Relaxed point defects in La2O2Se (P-3m1)

Each is one defect in a periodic cell, named by the atoms that it adds and removes. Nearby atoms may have rearranged, and its site needn't be the most stable one. Unless it was free, the lattice is the bulk crystal's, which may come from another functional.

One interstitial H atom (HLa20O20Se10, atomic moments summing to 0.4 μB), loosely relaxed in r2SCAN:
51
Lattice="-6.1403 -3.5451 -7.1705 -10.2339 3.5451 0 4.0936 7.0903 -7.1705" pbc="T T T"
La -4.086 2.346 -12.291
La -10.241 5.895 -12.289
La -6.144 5.917 -12.291
O -8.195 4.727 -11.664
O -12.28 4.756 -11.656
O -4.054 4.735 -11.616
O -0.045 4.745 -11.603
O -4.128 2.347 -9.885
O -8.169 2.363 -9.878
O -12.276 2.466 -9.876
O -10.204 5.9 -9.881
O -6.162 5.869 -9.885
O -2.045 5.906 -9.667
La -6.161 1.144 -9.254
La -10.264 1.184 -9.275
La -8.203 4.685 -9.251
La -6.119 8.252 -9.25
La -4.236 4.636 -9.236
La 0.146 4.649 -9.229
La -12.286 4.742 -9.246
H -2.063 5.959 -8.686
Se -8.189 -0.004 -7.168
Se -4.102 0.004 -7.171
Se -10.238 3.539 -7.177
Se -6.16 3.515 -7.169
Se -2.059 3.574 -7.21
Se -8.151 7.061 -7.169
Se -4.059 7.074 -7.213
Se -0.009 7.089 -7.214
Se -12.286 0.046 -7.146
La -6.137 -1.191 -5.15
La -12.274 2.379 -5.112
La -8.163 2.386 -5.09
La -4.122 2.388 -5.086
La -0.018 2.362 -5.121
La -6.133 5.857 -5.083
La -2.029 5.916 -5.116
O -10.234 1.156 -4.483
O -2.049 1.165 -4.484
O 0.008 4.72 -4.497
O -8.252 4.77 -4.498
O -4.026 4.769 -4.499
O -6.135 1.058 -4.445
O -12.25 2.335 -2.707
O -8.261 2.361 -2.701
O -4 2.364 -2.698
O -0.011 2.366 -2.712
La -2.021 1.176 -2.078
La -6.13 1.423 -2.096
La -8.148 4.735 -2.112
Se -10.218 3.544 -0.009
